Relaxed structures: Sc2Pd3Sn2

One point defect at a time was put into Sc2Pd3Sn2: Sc vacancy (11-fold site); Pd vacancy (14-fold site). The perfect cell has 28 atoms. Its lattice was held, and the atoms relaxed.

A neutral Sc vacancy (11-fold site) in Sc2Pd3Sn2 (R3m), 28-atom cell, relaxed in r2SCAN:
{"group": "R3m", "cell": {"a": 9.134, "c": 22.299}, "sites": [["Pd", "3a", 0, 0, 0.1274], ["Pd", "3a", 0, 0, 0.3804], ["Pd", "3a", 0, 0, 0.8728], ["Pd", "9b", 0.0009, 0.5004, 0.8775], ["Pd", "9b", 0.0022, 0.5011, 0.1304], ["Pd", "9b", 0.0086, 0.5043, 0.3812], ["Sc", "3a", 0, 0, 0.5101], ["Sc", "9b", 0.0007, 0.5004, 0.9999], ["Sc", "9b", 0.1678, 0.3356, 0.8417], ["Sn", "3a", 0, 0, 0.2555], ["Sn", "3a", 0, 0, 0.7509], ["Sn", "9b", 0.0049, 0.5025, 0.7496], ["Sn", "9b", 0.1735, 0.3471, 0.5917]]}

A neutral Sc vacancy (11-fold site) in Sc2Pd3Sn2 (R3m), 28-atom cell, relaxed in PBEsol:
{"group": "R3m", "cell": {"a": 9.072, "c": 22.096}, "sites": [["Pd", "3a", 0, 0, 0.127], ["Pd", "3a", 0, 0, 0.3814], ["Pd", "3a", 0, 0, 0.8725], ["Pd", "9b", 0.0005, 0.5003, 0.8769], ["Pd", "9b", 0.0025, 0.5012, 0.1304], ["Pd", "9b", 0.0078, 0.5039, 0.3818], ["Sc", "3a", 0, 0, 0.5107], ["Sc", "9b", 0.0004, 0.5002, 0.9999], ["Sc", "9b", 0.1679, 0.3357, 0.8419], ["Sn", "3a", 0, 0, 0.2559], ["Sn", "3a", 0, 0, 0.7504], ["Sn", "9b", 0.0051, 0.5026, 0.7487], ["Sn", "9b", 0.174, 0.348, 0.5922]]}

A neutral Pd vacancy (14-fold site) in Sc2Pd3Sn2 (R3m), 28-atom cell, relaxed in r2SCAN:
{"group": "R3m", "cell": {"a": 9.134, "c": 22.299}, "sites": [["Pd", "3a", 0, 0, 0.3811], ["Pd", "3a", 0, 0, 0.8771], ["Pd", "9b", 0.001, 0.5005, 0.3796], ["Pd", "9b", 0.1672, 0.3344, 0.2118], ["Pd", "9b", 0.1673, 0.3346, 0.4618], ["Sc", "3a", 0, 0, 0.0027], ["Sc", "3a", 0, 0, 0.5082], ["Sc", "9b", 0.0035, 0.5017, 0.0005], ["Sc", "9b", 0.1707, 0.3414, 0.841], ["Sn", "3a", 0, 0, 0.2545], ["Sn", "3a", 0, 0, 0.7502], ["Sn", "9b", 0.0006, 0.5003, 0.256], ["Sn", "9b", 0.0077, 0.5038, 0.7531]]}

A neutral Pd vacancy (14-fold site) in Sc2Pd3Sn2 (R3m), 28-atom cell, relaxed in PBEsol:
{"group": "R3m", "cell": {"a": 9.072, "c": 22.096}, "sites": [["Pd", "3a", 0, 0, 0.3819], ["Pd", "3a", 0, 0, 0.8763], ["Pd", "9b", 0.0015, 0.5007, 0.38], ["Pd", "9b", 0.1671, 0.3343, 0.4619], ["Pd", "9b", 0.1675, 0.335, 0.2114], ["Sc", "3a", 0, 0, 0.0027], ["Sc", "3a", 0, 0, 0.5086], ["Sc", "9b", 0.0036, 0.5018, 0.0005], ["Sc", "9b", 0.1708, 0.3415, 0.8412], ["Sn", "3a", 0, 0, 0.2547], ["Sn", "3a", 0, 0, 0.7496], ["Sn", "9b", 0, 0.5, 0.2563], ["Sn", "9b", 0.0083, 0.5041, 0.7527]]}
